Relaxed structures from a DFT study of an As dangling bond (backed by one As, one Ga and one In) near the interface of Al2O3 on As-terminated In0.5Ga0.5As(001)

They can include metastable forms and reference structures, such as a clean host or a free molecule. Learned potentials proposed many of the starting structures, and made any amorphous part.

A reaction's end (Al58As56Ga24H5In24O82, net moment 1 μB), relaxed in r2SCAN:
249
Lattice="11.849 0 0 0 11.7451 0 -0.5169 -0.4714 31.2563" pbc="T T T"
As 0.941 0.723 0.234
As 4.128 4.676 0.194
As 7.953 2.08 0.258
As 8.121 7.715 0.261
As 10.633 4.778 0.386
H 5.232 5.697 0.425
As 0.649 6.452 0.486
As 3.476 9.329 0.633
As 9.603 9.675 0.647
In 11.798 2.722 1.577
In 5.798 8.687 1.555
Ga 2.653 11.436 1.609
Ga 8.525 -0.024 1.744
In 5.717 2.903 1.683
Ga 2.61 5.667 1.895
Ga 9.004 5.892 1.851
In 11.691 8.562 1.882
As 4.113 1.258 3.019
As 10.087 1.338 3.119
As 7.386 4.371 3.116
As 4.183 7.14 3.171
As 7.264 10.128 3.214
As 1.421 4.069 3.305
As 1.396 10.082 3.301
As 10.138 7.231 3.512
Ga 8.686 2.774 4.576
In 5.661 11.609 4.643
Ga 2.85 2.666 4.678
In 5.708 5.665 4.69
Ga 2.809 8.58 4.667
In 11.585 11.555 4.67
In 11.718 5.59 4.781
Ga 8.654 8.689 4.769
As 1.43 1.22 6.127
As 7.334 1.293 6.085
As 4.136 10.079 6.137
As 4.18 4.134 6.168
As 10.03 4.157 6.157
As 1.468 7.115 6.168
As 7.292 7.156 6.165
As 10.049 10.106 6.21
In 11.676 2.694 7.593
Ga 2.801 5.621 7.602
Ga 8.676 5.666 7.598
In 5.718 8.623 7.644
In 11.676 8.573 7.618
Ga 2.767 11.5 7.618
Ga 8.675 11.578 7.603
In 5.771 2.692 7.65
As 4.157 1.202 9.093
As 10.072 1.24 9.07
As 1.417 4.174 9.063
As 7.342 4.2 9.103
As 4.144 7.085 9.073
As 10.058 7.1 9.078
As 1.429 10.029 9.102
As 7.341 10.091 9.084
Ga 2.782 2.691 10.509
Ga 8.729 2.716 10.523
In 11.63 5.592 10.547
Ga 2.781 8.514 10.55
Ga 8.697 8.594 10.531
In 11.661 11.503 10.538
In 5.712 5.639 10.58
In 5.757 11.506 10.608
As 1.405 1.257 11.977
As 7.38 1.289 12.021
As 4.125 4.121 12.029
As 1.377 7.051 12.006
As 7.33 7.119 12.006
As 4.201 9.931 12.008
As 10.085 10.032 12.013
As 10.091 4.086 12.057
Ga 2.802 11.465 13.305
Ga 8.675 5.594 13.403
Ga 8.767 -0.178 13.451
In 5.782 2.722 13.533
Ga 2.684 5.534 13.469
In -0.19 8.532 13.491
In -0.158 2.631 13.592
In 5.784 8.519 13.614
As 4.149 1.123 14.79
As 1.419 10.12 14.808
As 4.053 6.943 14.914
As 9.994 7.016 14.889
As 7.458 10.142 14.922
As 7.308 4.297 15.026
As 10.154 1.13 15.116
As 1.412 4.079 15.12
Ga 2.892 8.713 16.176
Ga 8.67 2.712 16.321
Ga 2.791 2.366 16.429
In 11.505 5.543 16.449
Ga 8.796 8.617 16.377
In 5.645 11.427 16.368
In 5.543 5.58 16.627
In -0.059 11.338 16.674
As 0.836 7.72 17.457
As 6.56 7.884 17.531
H 8.408 0.231 17.785
As 2.124 0.457 17.839
As 7.309 1.277 17.779
As 4.522 3.397 17.802
As 4.609 9.492 17.809
As 10.752 9.234 17.991
As 9.878 4.368 18.197
O 1.664 7.29 19.152
Al 2.953 4.016 19.43
H 2.177 8.081 19.371
H 10.318 5.905 19.49
O 9.637 -0.261 19.738
O 1.317 4.654 19.654
Al -0.217 3.744 19.842
O 6.895 5.966 19.853
Al 6.889 7.921 19.943
O -0.017 1.963 19.95
Al 8.669 5.841 20.037
Al 1.567 1.085 20.106
Al 7.463 1.793 20.211
O 6.899 9.711 20.152
O 4.561 0.425 20.299
O 3.774 5.311 20.408
Al 10.397 1.055 20.504
O 9.137 2.349 20.527
O 8.683 7.623 20.481
Al 8.335 10.704 20.528
O 2.719 2.547 20.617
Al 4.494 2.06 20.685
O 6.111 2.865 20.681
Al 1.982 6.092 20.745
Al 5.656 10.923 20.707
Al 5.434 5.823 20.843
O 7.166 0.227 21.007
O 5.432 7.593 21.093
O 1.166 -0.062 21.341
O 2.624 7.64 21.481
O 11.127 3.91 21.569
O 8.726 5.014 21.624
O 0.315 6.514 21.582
Al 9.851 8.312 21.698
O -0.314 8.982 21.903
O 9.108 9.932 21.915
Al 9.326 3.376 22.009
O 4.731 10.112 22.045
Al 4.143 8.384 22.055
O 10.513 0.778 22.283
O 1.982 4.886 22.314
O 4.396 2.757 22.444
Al 6.163 3.408 22.437
O 6.204 5.208 22.387
Al 0.647 10.471 22.43
Al 1.068 7.912 22.452
O 7.776 2.616 22.63
Al 0.208 5.067 22.562
Al 2.7 3.344 22.665
Al 7.907 5.97 22.924
O 9.297 7.214 23.012
O 1.905 9.467 23.12
Al 9.733 10.915 23.243
Al 11.425 1.923 23.31
O 1.236 2.562 23.274
Al 4.777 11.051 23.605
O 5.869 0.821 23.726
O 10.08 3.035 23.664
O 4.114 7.793 23.757
O 11.397 10.8 23.866
O 8.46 0.087 24.022
Al 7.455 1.543 24.001
O 3.516 0.59 24.118
O 1.242 7.317 24.13
O 7.093 7.135 24.227
O 6.098 3.221 24.291
O -0.393 5.201 24.274
Al 4.615 2.025 24.406
O 8.305 4.914 24.383
O 6.126 10.089 24.389
O 3.223 3.402 24.58
Al 8.814 7.775 24.637
Al 2.582 8.615 24.597
O 9.051 9.5 24.556
Al 5.408 7.249 24.806
Al 9.962 4.345 24.87
O 3.762 10.042 24.876
O 0.007 1.481 24.985
Al 7.71 10.512 24.978
Al 6.684 4.669 25.111
Al 1.542 2.496 25.167
O 5.139 5.544 25.287
Al 0.838 6.051 25.337
Al -0.115 -0.192 25.416
Al 3.01 -0.216 25.679
O 7.876 1.721 25.806
Al 3.626 4.681 25.808
O 2.517 5.976 25.957
O 9.569 7.018 25.974
Al 5.309 9.92 26.009
O 1.358 10.821 25.971
O 4.927 2.043 26.245
O 0.996 3.811 26.201
O 2.449 1.402 26.263
O 5.334 8.159 26.333
O 2.238 8.508 26.35
O 9.864 3.509 26.429
O 10.331 0.121 26.49
Al 9.505 1.728 26.595
O 7.102 10.326 26.614
Al 6.54 2.372 26.773
O 6.822 4.13 26.758
O 0.314 6.728 26.914
O 4.406 11.193 26.894
Al 10.615 7.589 27.234
O 11.146 9.297 27.27
Al 1.138 9.618 27.361
Al 3.497 2.092 27.529
O 3.508 3.91 27.451
Al 2.159 7.043 27.479
Al 1.116 3.719 27.954
Al 10.618 10.874 27.989
Al 5.217 7.675 28.061
Al 9.697 3.764 28.288
Al 6.761 4.893 28.346
O 3.843 6.587 28.273
Al 7.677 10.076 28.277
O 9.361 1.995 28.365
O 6.881 2.07 28.442
O 6.596 6.627 28.417
O 8.379 8.523 28.407
O 0.455 11.179 28.39
O 1.834 2.181 28.604
O 11.36 4.162 28.651
O 1.698 5.34 28.705
O 1.763 8.492 28.68
O 9.043 11.171 28.721
Al 4.742 11.275 28.659
O 8.472 4.966 28.751
O 10.349 6.814 28.834
O 4.704 9.217 28.788
O 4.438 1.397 28.904
Al 3.621 4.943 28.978
O 6.536 11.231 29.03
Al 8.443 6.904 29.087
Al 7.993 0.86 29.211
O 5.426 4.155 29.22
O 2.97 11.083 29.204
Al -0.069 5.787 29.319
Al 1.546 0.509 29.356
Al 3.06 9.316 29.594
Al 5.651 2.411 29.715
H 9.508 9.412 30.475

A reaction's end (Al58As56Ga24H5In24O82, net moment 1 μB), relaxed in HSE06:
249
Lattice="11.849 0 0 0 11.7451 0 -0.5169 -0.4714 31.2563" pbc="T T T"
As 0.915 0.75 0.215
As 7.954 2.094 0.249
As 4.148 4.719 0.204
As 8.105 7.749 0.264
As 10.638 4.832 0.382
H 5.249 5.746 0.415
As 0.646 6.496 0.483
As 3.441 9.347 0.649
As 9.579 9.697 0.649
In 5.773 8.727 1.55
In 11.786 2.761 1.555
Ga 2.633 11.48 1.597
Ga 8.507 0.009 1.743
In 5.7 2.939 1.675
Ga 8.987 5.933 1.843
Ga 2.605 5.72 1.884
In 11.674 8.605 1.87
As 4.087 1.309 3.005
As 10.068 1.393 3.1
As 7.361 4.414 3.097
As 4.165 7.195 3.167
As 7.224 10.181 3.198
As 1.39 4.125 3.283
As 1.365 10.138 3.284
As 10.115 7.284 3.497
Ga 8.662 2.833 4.563
In 5.624 11.662 4.631
Ga 2.816 2.726 4.663
In 5.686 5.716 4.672
Ga 2.775 8.642 4.655
Ga 8.62 8.749 4.748
In 11.56 11.617 4.653
In 11.688 5.644 4.762
As 1.381 1.297 6.112
As 7.284 1.366 6.061
As 4.137 4.209 6.146
As 9.992 4.233 6.145
As 1.411 7.193 6.146
As 7.245 7.229 6.144
As 4.09 10.155 6.128
As 10.007 10.183 6.181
Ga 8.629 -0.087 7.577
In 5.724 2.772 7.625
In 11.634 2.777 7.582
Ga 2.749 5.706 7.574
Ga 8.631 5.753 7.584
In 5.672 8.699 7.626
In 11.622 8.659 7.595
Ga 2.718 11.588 7.609
As 10.018 1.331 9.046
As 1.356 4.282 9.042
As 4.077 7.18 9.045
As 4.102 1.309 9.078
As 7.276 4.294 9.077
As 9.997 7.21 9.064
As 1.349 10.132 9.081
As 7.284 10.185 9.058
In 11.596 -0.133 10.534
Ga 2.729 2.818 10.495
Ga 8.67 2.816 10.492
In 5.635 5.73 10.546
In 11.572 5.712 10.522
Ga 2.703 8.618 10.517
Ga 8.631 8.708 10.529
In 5.712 -0.129 10.573
As 4.126 10.058 11.942
As 1.323 1.409 11.95
As 7.309 1.409 11.999
As 4.073 4.235 12.039
As 10.018 4.212 12.012
As 1.297 7.173 11.995
As 7.221 7.229 11.969
As 10.014 10.161 12.022
Ga 2.751 -0.125 13.233
Ga 8.56 5.691 13.349
Ga 8.699 -0.024 13.458
In 5.737 2.834 13.543
Ga 2.61 5.663 13.458
In 11.58 8.651 13.498
In -0.224 2.81 13.572
In 5.661 8.638 13.552
As 1.356 10.308 14.723
As 4.079 1.246 14.772
As 9.859 7.115 14.808
As 7.29 10.289 14.849
As 3.938 7.113 14.909
As 7.248 4.415 15.042
As 10.06 1.367 15.111
As 1.321 4.256 15.131
Ga 8.582 8.72 16.217
Ga 2.772 8.912 16.167
In 5.549 -0.187 16.383
Ga 2.738 2.533 16.402
In 11.416 5.78 16.437
In -0.089 -0.131 16.545
Ga 8.638 2.935 16.469
In 5.427 5.695 16.558
As 0.535 8.092 17.227
As 6.478 7.946 17.516
H 8.413 0.298 17.717
As 4.556 3.472 17.726
As 10.548 9.51 17.655
As 2.115 0.557 17.777
As 7.298 1.329 17.779
As 4.576 9.574 17.823
As 9.982 4.47 18.245
H 1.657 6.915 18.595
O 2.455 6.759 19.152
H 2.914 7.611 19.169
Al 3.043 3.912 19.467
O 9.651 -0.289 19.743
O 1.416 4.536 19.755
O 6.916 5.91 19.834
Al -0.147 3.69 19.86
Al 6.939 7.838 19.912
O 0.011 1.91 19.974
Al 8.67 5.715 19.979
Al 1.594 1.024 20.1
Al 7.489 1.726 20.214
O 6.961 9.615 20.182
O 4.584 0.324 20.331
O 8.82 7.497 20.389
Al 10.422 1.012 20.513
O 9.162 2.307 20.525
Al 8.372 10.647 20.524
O 3.901 5.081 20.595
O 2.794 2.441 20.655
O 6.119 2.77 20.722
Al 5.693 10.823 20.7
Al 4.531 1.928 20.806
Al 5.516 5.732 20.893
Al 2.184 5.926 20.897
O 7.187 0.15 20.99
O 5.497 7.505 21.113
O 1.176 -0.146 21.308
O 0.439 6.425 21.549
O 11.171 3.866 21.58
O 8.779 4.956 21.601
O 2.726 7.534 21.558
Al 9.886 8.236 21.676
O -0.272 8.883 21.883
O 9.163 9.859 21.893
Al 9.374 3.317 22.011
Al 4.229 8.307 22.098
O 4.796 10.032 22.068
O 10.54 0.723 22.287
O 2.039 4.802 22.422
O 6.293 5.122 22.415
Al 1.137 7.842 22.433
Al 0.67 10.393 22.41
O 4.446 2.653 22.519
Al 6.213 3.325 22.471
O 7.827 2.548 22.644
Al 0.259 5.009 22.572
Al 2.752 3.252 22.721
Al 7.967 5.881 22.93
O 9.294 7.165 22.991
O 1.936 9.408 23.108
Al 9.757 10.838 23.243
Al -0.383 1.849 23.317
O 1.283 2.466 23.29
Al 4.824 10.984 23.625
O 10.135 2.977 23.663
O 5.923 0.754 23.762
O 4.169 7.739 23.796
O 11.424 10.73 23.852
O 8.498 0.022 24.028
Al 7.506 1.485 24.023
O 3.572 0.521 24.136
O 1.279 7.267 24.12
O 6.158 3.159 24.32
O -0.354 5.155 24.277
O 7.126 7.028 24.272
Al 4.663 1.956 24.437
O 8.369 4.843 24.384
O 6.16 10.015 24.407
O 9.063 9.436 24.534
O 3.258 3.327 24.609
Al 8.834 7.713 24.632
Al 2.613 8.562 24.595
Al 10.018 4.274 24.876
Al 5.444 7.184 24.851
O 3.796 9.98 24.887
O 0.039 1.408 24.99
Al 7.739 10.457 24.984
Al 6.729 4.639 25.108
Al 1.573 2.419 25.188
O 5.16 5.476 25.297
Al 0.869 6.025 25.334
Al -0.088 -0.264 25.411
Al 3.049 -0.281 25.69
O 7.925 1.668 25.815
Al 3.644 4.619 25.822
O 2.535 5.915 25.964
O 9.61 6.985 25.963
Al 5.345 9.86 26.025
O 1.389 10.761 25.967
O 1.026 3.732 26.212
O 2.49 1.331 26.276
O 4.964 1.997 26.264
O 2.256 8.448 26.343
O 9.906 3.452 26.437
O 5.374 8.105 26.365
O 10.368 0.07 26.495
Al 9.546 1.677 26.614
O 7.136 10.278 26.619
Al 6.582 2.343 26.76
O 6.866 4.101 26.756
O 0.338 6.686 26.911
O 4.442 11.131 26.902
Al 10.641 7.546 27.233
O 11.173 9.253 27.27
Al 1.164 9.563 27.358
Al 3.525 2.043 27.541
O 3.529 3.861 27.464
Al 2.182 6.991 27.484
Al 1.148 3.675 27.961
Al 10.652 10.828 27.994
Al 5.239 7.63 28.093
Al 9.725 3.724 28.296
O 3.865 6.539 28.279
Al 7.709 10.037 28.281
O 6.917 2.025 28.424
O 9.395 1.955 28.377
Al 6.789 4.85 28.352
O 6.617 6.581 28.445
O 8.402 8.483 28.409
O 0.488 11.123 28.392
O 1.869 2.137 28.606
O -0.46 4.117 28.659
O 1.717 5.298 28.708
O 1.797 8.451 28.672
O 9.074 11.134 28.717
Al 4.772 11.231 28.666
O 8.498 4.926 28.753
O 10.367 6.772 28.825
O 4.725 9.171 28.814
O 4.472 1.35 28.91
Al 3.644 4.899 28.984
O 6.567 11.186 29.036
Al 8.464 6.87 29.097
Al 8.021 0.823 29.212
O 5.454 4.104 29.219
O 2.998 11.051 29.204
Al -0.056 5.745 29.323
Al 1.569 0.47 29.353
Al 3.074 9.287 29.601
Al 5.694 2.363 29.698
H 9.472 9.446 30.476

A reaction's end (Al58As56Ga24H5In24O82, net moment 1 μB), relaxed in HSE06:
249
Lattice="11.849 0 0 0 11.7451 0 -0.5169 -0.4714 31.2563" pbc="T T T"
As 0.949 0.727 0.245
As 4.146 4.68 0.188
As 7.97 2.093 0.267
As 8.136 7.719 0.279
As 10.652 4.775 0.373
H 5.248 5.703 0.414
As 0.652 6.45 0.48
As 3.489 9.321 0.641
As 9.619 9.665 0.651
In 5.816 8.691 1.547
In 11.809 2.726 1.576
Ga 2.672 11.438 1.608
Ga 8.542 -0.027 1.738
In 5.726 2.896 1.677
Ga 9.019 5.879 1.844
Ga 2.625 5.67 1.881
In 11.704 8.554 1.878
As 4.139 1.251 3.014
As 10.11 1.33 3.108
As 7.398 4.358 3.104
As 4.212 7.136 3.151
As 7.284 10.123 3.202
As 1.438 4.068 3.29
As 1.411 10.073 3.288
As 10.162 7.216 3.502
Ga 8.708 2.762 4.564
Ga 2.833 8.57 4.649
In 5.688 11.599 4.633
Ga 2.87 2.66 4.667
In 5.73 5.661 4.674
In 11.607 11.546 4.658
In 11.745 5.584 4.769
Ga 8.676 8.678 4.757
As 1.452 1.208 6.111
As 7.36 1.278 6.073
As 10.069 4.139 6.135
As 4.169 10.065 6.117
As 4.213 4.123 6.152
As 1.497 7.102 6.154
As 7.319 7.14 6.15
As 10.082 10.091 6.196
In 5.804 2.681 7.632
In 11.709 2.683 7.58
Ga 2.835 5.609 7.591
Ga 8.719 5.647 7.573
In 5.75 8.612 7.624
In 11.71 8.56 7.601
Ga 2.801 11.486 7.596
Ga 8.706 11.561 7.593
As 4.202 1.18 9.068
As 10.115 1.223 9.055
As 1.452 4.155 9.051
As 7.392 4.177 9.074
As 4.191 7.072 9.056
As 10.105 7.074 9.056
As 1.466 10.011 9.078
As 7.374 10.068 9.071
Ga 2.831 2.671 10.487
Ga 8.77 2.696 10.513
In -0.172 5.579 10.537
In 5.782 5.629 10.539
Ga 2.827 8.506 10.531
Ga 8.742 8.564 10.508
In -0.142 11.486 10.513
In 5.797 11.492 10.59
As 1.452 1.231 11.953
As 7.418 1.263 12.008
As 4.226 4.091 11.973
As 10.142 4.069 12.045
As 1.433 7.037 11.987
As 7.376 7.096 11.997
As 4.254 9.916 11.998
As 10.14 9.997 11.974
Ga 2.854 11.455 13.296
Ga 2.803 5.515 13.389
Ga 8.722 5.568 13.402
Ga 8.821 11.521 13.408
In 5.842 2.71 13.531
In -0.139 8.519 13.469
In -0.1 2.611 13.569
In 5.84 8.505 13.6
As 4.202 1.115 14.791
As 1.468 10.1 14.798
As 4.124 6.924 14.898
As 10.051 7.007 14.874
As 7.505 10.119 14.911
As 10.204 1.068 15.046
As 1.557 4.063 14.998
As 7.368 4.263 15.042
Ga 2.947 8.694 16.157
Ga 8.743 2.631 16.292
In -0.155 5.548 16.289
In 5.696 11.414 16.349
Ga 2.842 2.371 16.425
Ga 8.852 8.606 16.372
In 5.603 5.576 16.63
In -0.012 11.328 16.643
As 0.874 7.721 17.448
As 6.603 7.892 17.543
As 10.461 3.799 17.718
H 8.42 0.201 17.819
As 2.138 0.473 17.846
As 7.334 1.258 17.771
As 4.542 3.414 17.838
As 4.656 9.486 17.786
As 10.797 9.231 17.97
H 9.419 5.425 18.932
O 1.655 7.289 19.148
Al 2.948 4.043 19.444
H 2.156 8.076 19.39
O 1.311 4.662 19.668
O 9.605 -0.254 19.771
Al -0.162 3.667 19.83
O 6.762 6.033 19.92
Al 6.802 7.972 19.979
Al 1.595 1.041 20.148
O 0.01 1.909 20.073
Al 8.501 5.912 20.122
Al 7.457 1.811 20.198
O 6.852 9.75 20.196
O 4.533 0.462 20.307
O 3.73 5.337 20.449
Al 10.371 1.055 20.535
O 9.133 2.382 20.51
O 8.628 7.661 20.547
O 2.713 2.569 20.65
Al 8.297 10.729 20.563
Al 4.5 2.101 20.677
O 6.12 2.89 20.691
Al 5.621 10.968 20.741
Al 1.946 6.104 20.763
Al 5.346 5.893 20.939
O 7.138 0.264 21.018
O 5.354 7.66 21.149
O 1.197 -0.107 21.378
O 11.072 3.984 21.491
O 2.575 7.657 21.502
O 0.279 6.53 21.585
O 8.667 5.051 21.666
Al 9.795 8.347 21.761
Al 9.308 3.414 21.989
O -0.361 8.985 21.968
O 9.072 9.967 21.952
Al 4.062 8.447 22.1
O 4.681 10.164 22.073
O 10.489 0.773 22.308
O 1.935 4.888 22.318
O 4.393 2.788 22.445
Al 6.158 3.432 22.446
O 6.163 5.239 22.441
Al 1.029 7.904 22.488
Al 0.623 10.464 22.471
O 7.772 2.64 22.642
Al 2.676 3.343 22.62
Al 0.166 5.075 22.551
Al 7.875 5.994 22.984
O 9.255 7.238 23.061
O 1.881 9.453 23.149
Al 11.414 1.916 23.319
O 1.217 2.568 23.26
Al 9.71 10.939 23.281
O 10.094 3.067 23.623
Al 4.75 11.081 23.636
O 5.847 0.844 23.741
O 4.079 7.813 23.786
O 11.379 10.828 23.901
O 8.432 0.114 24.048
Al 7.428 1.574 24.016
O 3.5 0.614 24.138
O 1.22 7.304 24.158
O 6.094 3.23 24.303
O 11.43 5.211 24.272
O 7.064 7.141 24.281
Al 4.596 2.051 24.414
O 8.291 4.923 24.414
O 6.093 10.114 24.411
O 3.204 3.42 24.575
Al 2.551 8.613 24.628
O 9.013 9.528 24.578
Al 8.78 7.805 24.683
Al 5.37 7.258 24.832
Al 9.95 4.341 24.863
O 3.73 10.062 24.898
O 0.002 1.513 24.995
Al 7.673 10.542 24.996
Al 6.661 4.687 25.124
Al 1.542 2.529 25.152
O 5.112 5.55 25.3
Al -0.119 -0.153 25.445
Al 0.83 6.019 25.362
Al 2.992 -0.19 25.696
O 7.853 1.742 25.821
Al 3.597 4.69 25.815
O 2.517 6.007 25.976
O 9.545 7.064 26.012
Al 5.277 9.934 26.028
O 1.344 10.851 26
O 1.003 3.869 26.176
O 2.43 1.435 26.264
O 4.904 2.08 26.254
O 5.303 8.174 26.35
O 9.857 3.511 26.423
O 2.201 8.53 26.37
O 10.326 0.156 26.51
Al 9.476 1.746 26.617
O 7.071 10.336 26.63
Al 6.517 2.399 26.783
O 6.805 4.154 26.767
O 0.301 6.729 26.933
O 4.389 11.224 26.902
Al 10.615 7.608 27.251
O 11.134 9.318 27.292
Al 1.12 9.643 27.386
Al 3.478 2.112 27.537
O 3.472 3.928 27.462
Al 2.144 7.065 27.494
Al 1.126 3.75 27.941
Al 10.602 10.895 28.002
Al 5.203 7.693 28.079
Al 9.69 3.787 28.292
O 3.828 6.61 28.295
Al 7.652 10.1 28.291
O 9.338 2.025 28.377
O 6.86 2.088 28.447
Al 6.753 4.916 28.354
O 6.581 6.647 28.433
O 8.347 8.552 28.445
O 0.436 11.198 28.408
O 1.815 2.199 28.599
O 11.359 4.184 28.624
O 8.464 4.989 28.749
O 1.691 5.358 28.714
O 1.753 8.516 28.694
O 9.022 11.197 28.717
Al 4.727 11.299 28.665
O 10.337 6.837 28.846
O 4.695 9.241 28.791
O 4.419 1.419 28.912
Al 3.609 4.963 28.986
O 6.516 11.257 29.042
Al 8.432 6.928 29.098
Al 7.972 0.882 29.218
O 5.415 4.174 29.214
O 2.959 11.102 29.21
Al -0.08 5.802 29.311
Al 1.536 0.529 29.363
Al 3.054 9.335 29.603
Al 5.634 2.433 29.719
H 9.518 9.398 30.476
